Relaxed structures from a DFT study of interstitial H in amorphous InGaZnO4 of low density (4.75 g/cm³)

They can include metastable forms and reference structures, such as a clean host or a free molecule. Learned potentials proposed many of the starting structures, and made any amorphous part.

A periodic cell (Ga24HIn24O96Zn24, charge -1), relaxed in r2SCAN:
169
Lattice="13.9141 0 0 0 13.9141 0 0 0 13.9141" pbc="T T T"
O 12.021 2.23 0.047
O 6.272 9.001 0.127
O 3.594 5.837 0.258
O 11.034 8.797 0.252
Zn 2.262 9.85 0.309
Zn 4.815 1.405 0.356
O 6.823 1.54 0.516
In 7.323 7.198 0.534
O 6.616 12.301 0.491
In 11.083 10.925 0.648
O 4.06 13.565 0.603
In 13.256 8.455 0.799
O 0.31 5.608 0.945
O 1.423 8.245 0.91
O 8.967 10.84 1.001
O 13.093 10.514 1.156
Zn 9.365 4.841 1.313
O 11.309 4.401 1.442
Zn 2.15 6.501 1.417
O 4.853 3.172 1.548
Ga 5.219 12.588 1.631
O 8.978 6.656 1.732
Zn 5.432 9.033 1.836
O 11.089 0.503 2.015
Zn 10.386 7.94 1.985
Zn 6.674 2.668 2.099
O 2.139 10.912 2.094
Zn 12.761 5.562 2.191
In 11.604 2.487 2.355
O 6.287 7.305 2.428
O 12.26 7.495 2.41
O 8.022 4.135 2.53
O 5.029 10.91 2.672
O 10.828 11.676 2.739
O 3.856 8.451 2.775
Ga 9.127 10.879 2.829
In 0.218 11.225 2.795
Zn 4.08 4.083 3.034
O 2.857 5.662 3.078
Zn 7.57 6.027 3.202
O 9.568 9.162 3.253
Ga 3.29 10.128 3.274
O 13.498 13.117 3.266
Ga 11.614 13.205 3.303
O 5.625 13.391 3.277
O 13.368 2.494 3.408
O 7.038 1.996 3.894
O 10.154 2.63 3.946
In 4.701 6.946 3.957
O 7.903 11.496 4.027
Ga 6.094 11.76 4.033
Ga 8.422 3.229 4.111
O 12.526 5.293 4.084
O 5.631 5.073 4.169
Zn 12.602 7.234 4.444
O 3.931 2.811 4.539
Ga 1.829 5.843 4.645
O 0.719 7.316 4.607
O 13.834 10.242 4.583
In 13.698 0.831 4.74
In 5.328 1.201 4.737
O 8.517 6.635 4.731
Ga 13.259 3.808 4.796
O 11.712 0.11 4.947
O 2.784 9.823 4.983
In 9.501 8.352 5.134
O 1.092 4.272 5.195
Ga 1.137 8.997 5.198
O 5.534 11.051 5.621
O 1.526 1.078 5.685
O 8.215 4.074 5.7
O 3.376 6.125 5.65
O 11.466 8.158 5.67
In 10.761 1.769 5.768
Zn 2.233 2.808 5.776
O 5.753 7.443 5.848
O 4.42 13.668 5.848
O 12.628 2.587 6.02
In 4.718 4.307 5.955
Zn 8.358 11.364 5.999
Zn 13.804 11.438 6.227
In 7.378 6.024 6.301
O 8.154 9.438 6.324
O 1.586 12.177 6.489
O 9.894 12.364 6.509
In 5.986 9.312 6.747
H 10.755 11.919 6.705
Zn 2.613 13.775 6.734
O 5.742 2.06 6.784
O 9.147 1.413 6.934
Ga 5.455 12.531 6.851
O 1.095 9.168 7.028
O 7.254 12.712 6.992
Zn 3.96 7.175 7.135
In 7.587 2.838 7.207
Zn 11.754 9.286 7.195
In 2.741 10.623 7.241
O 12.234 11.18 7.181
O 3.326 3.445 7.271
O 6.105 4.811 7.473
O 4.052 9.047 7.567
O 8.567 6.747 7.89
O 4.205 11.929 8.045
In 8.933 13.534 8.029
Ga 4.369 2.199 8.112
Zn 8.519 8.727 8.3
O 3.43 0.689 8.47
O 10.25 9.329 8.536
O 6.749 9.417 8.713
O 8.616 3.678 8.766
O 12.821 8.642 8.837
Ga 0.637 9.114 8.815
O 4.078 6.581 8.932
In 12.326 12.369 9.033
Ga 8.642 5.487 9.202
O 1.515 10.729 9.206
O 10.224 12.903 9.53
O 7.878 0.698 9.578
O 5.188 2.961 9.617
In 5.29 5.119 9.621
O 6.126 12.213 9.78
In 4.198 13.199 9.774
Zn 3.617 8.148 9.868
Ga 11.444 9.236 9.919
O 1.578 8.085 10.017
Ga 5.879 10.403 9.965
Zn 8.207 2.469 10.133
O 7.148 5.738 10.285
O 4.09 9.985 10.38
O 9.784 5.259 10.648
O 11.815 10.883 10.599
Ga 2.399 10.73 10.815
Ga 7.087 13.433 10.754
O 5.492 0.425 11.196
O 11.012 7.962 11.182
Ga 5.485 2.278 11.32
Zn 11.311 6.118 11.303
O 3 12.434 11.301
In 10.111 11.92 11.355
O 4.528 5.065 11.625
O 7.236 3.008 11.687
O 6.357 10.064 11.714
Ga 1.068 8.13 11.787
O 3.934 7.939 11.98
O 8.093 12.603 12.038
In 8.15 5.294 12.061
O 1.551 6.28 12.115
O 1.576 9.853 12.245
O 9.339 10.156 12.237
Ga 3.383 6.254 12.392
O 12.376 5.016 12.477
Ga 10 8.502 12.617
Ga 4.915 9.345 12.601
O 13.405 7.683 12.714
O 4.453 2.541 12.778
O 8.687 7.244 12.836
Zn 3.731 12.431 13.037
Ga 0.011 5.902 13.104
O 11.195 12.445 13.143
O 9.201 0.907 13.276
Zn 8.187 2.51 13.348
In 7.59 10.761 13.281
O 9.496 4.047 13.367
Ga 11.373 3.863 13.521
O 3.973 10.576 13.626
In 4.984 4.36 13.674
O 6.86 5.273 13.734
In 11.067 0.423 13.848
Zn 7.721 13.75 13.839

A periodic cell (Ga24HIn24O96Zn24, charge -1), relaxed in HSE06:
169
Lattice="13.9141 0 0 0 13.9141 0 0 0 13.9141" pbc="T T T"
O 12.034 2.224 0.003
O 6.279 8.994 0.133
O 11.028 8.823 0.244
O 3.569 5.805 0.25
Zn 2.248 9.832 0.315
Zn 4.806 1.418 0.354
O 6.819 1.544 0.513
In 7.32 7.191 0.521
O 6.624 12.293 0.505
In 11.086 10.937 0.646
O 4.07 13.562 0.603
In 13.251 8.463 0.81
O 0.295 5.574 0.935
O 1.406 8.23 0.93
O 8.973 10.841 0.993
O 13.083 10.51 1.184
Zn 9.37 4.838 1.302
O 11.308 4.367 1.432
Zn 2.122 6.463 1.415
O 4.852 3.189 1.539
Ga 5.228 12.598 1.637
O 8.982 6.657 1.708
Zn 5.465 9.036 1.859
O 11.135 0.512 1.989
Zn 10.38 7.96 1.972
Zn 6.67 2.675 2.095
O 2.135 10.898 2.102
Zn 12.743 5.558 2.185
In 11.61 2.482 2.357
O 6.301 7.291 2.417
O 12.252 7.488 2.394
O 8.032 4.136 2.529
O 5.034 10.922 2.679
O 10.82 11.701 2.719
O 3.896 8.459 2.808
Ga 9.131 10.889 2.819
In 0.228 11.226 2.804
Zn 4.072 4.083 3.039
O 2.842 5.666 3.092
Zn 7.608 6.046 3.192
O 9.568 9.175 3.254
Ga 3.3 10.128 3.277
O 13.512 13.116 3.258
Ga 11.631 13.213 3.283
O 5.629 13.396 3.28
O 13.363 2.504 3.412
O 7.031 1.998 3.891
O 10.151 2.608 3.94
In 4.715 6.943 3.966
O 7.912 11.508 4.015
Ga 6.104 11.773 4.032
Ga 8.425 3.22 4.101
O 12.524 5.292 4.083
O 5.603 5.072 4.176
O 3.937 2.808 4.547
Zn 12.598 7.228 4.456
O 0.718 7.326 4.634
O 13.843 10.256 4.585
In 13.705 0.84 4.716
Ga 1.83 5.857 4.663
O 8.516 6.646 4.743
In 5.332 1.214 4.75
Ga 13.259 3.818 4.805
O 11.73 0.131 4.916
O 2.773 9.843 4.974
In 9.496 8.362 5.127
O 1.088 4.284 5.202
Ga 1.14 9.013 5.206
O 5.574 11.064 5.624
O 1.516 1.075 5.671
O 8.209 4.071 5.683
O 3.381 6.136 5.659
O 11.449 8.167 5.666
In 10.77 1.762 5.761
Zn 2.225 2.807 5.778
O 5.771 7.454 5.838
O 4.441 13.677 5.849
O 12.615 2.6 6.015
In 4.704 4.319 5.957
Zn 8.364 11.385 5.998
In 7.372 6.02 6.295
O 8.166 9.448 6.317
Zn 13.798 11.437 6.256
O 1.59 12.165 6.513
O 9.909 12.37 6.524
In 6.002 9.319 6.737
H 10.765 11.924 6.735
Zn 2.614 13.769 6.727
O 5.759 2.06 6.796
O 9.17 1.412 6.934
Ga 5.466 12.536 6.855
O 1.112 9.164 7.035
O 7.263 12.719 7.014
Zn 3.97 7.195 7.142
In 7.604 2.829 7.18
Zn 11.743 9.295 7.207
O 12.227 11.182 7.203
O 3.333 3.436 7.263
In 2.744 10.626 7.261
O 6.091 4.822 7.454
O 4.074 9.072 7.52
O 8.541 6.729 7.891
O 4.205 11.948 8.039
In 8.951 13.534 8.035
Ga 4.378 2.203 8.112
Zn 8.513 8.713 8.299
O 3.446 0.693 8.473
O 10.247 9.289 8.552
O 6.747 9.428 8.705
O 8.596 3.666 8.75
O 12.824 8.637 8.849
Ga 0.637 9.104 8.814
O 4.09 6.589 8.937
In 12.368 12.438 9.069
Ga 8.62 5.467 9.192
O 1.532 10.701 9.212
O 10.199 12.899 9.549
O 7.872 0.682 9.57
O 5.17 2.978 9.62
In 5.278 5.121 9.626
O 6.099 12.197 9.805
In 4.189 13.199 9.773
Zn 3.594 8.115 9.918
Ga 11.447 9.243 9.923
O 1.558 8.07 10.029
Ga 5.872 10.387 9.972
Zn 8.215 2.449 10.119
O 7.138 5.712 10.287
O 4.087 9.959 10.378
O 9.768 5.256 10.633
O 11.801 10.882 10.609
Ga 7.079 13.423 10.744
Ga 2.404 10.717 10.82
O 5.49 0.432 11.168
O 11.022 7.964 11.193
Ga 5.486 2.277 11.308
Zn 11.304 6.113 11.266
O 3.007 12.421 11.296
In 10.113 11.91 11.351
O 4.505 5.069 11.62
O 7.241 2.988 11.671
O 6.346 10.059 11.726
Ga 1.043 8.127 11.793
O 3.936 7.926 12.008
O 8.083 12.613 12.04
In 8.154 5.306 12.054
O 1.531 6.279 12.118
O 1.57 9.841 12.243
O 9.318 10.157 12.227
Ga 3.359 6.243 12.396
O 12.363 5.017 12.466
Ga 9.997 8.512 12.61
Ga 4.918 9.334 12.619
O 13.402 7.68 12.742
O 4.464 2.549 12.769
O 8.689 7.246 12.833
Zn 3.711 12.416 13.048
Ga 13.909 5.894 13.103
O 11.185 12.447 13.147
O 9.217 0.905 13.318
Zn 8.189 2.497 13.326
In 7.59 10.773 13.274
O 9.496 4.05 13.356
Ga 11.372 3.851 13.504
O 3.959 10.56 13.623
In 4.976 4.363 13.661
O 6.843 5.286 13.701
In 11.09 0.426 13.826
Zn 7.725 13.751 13.853
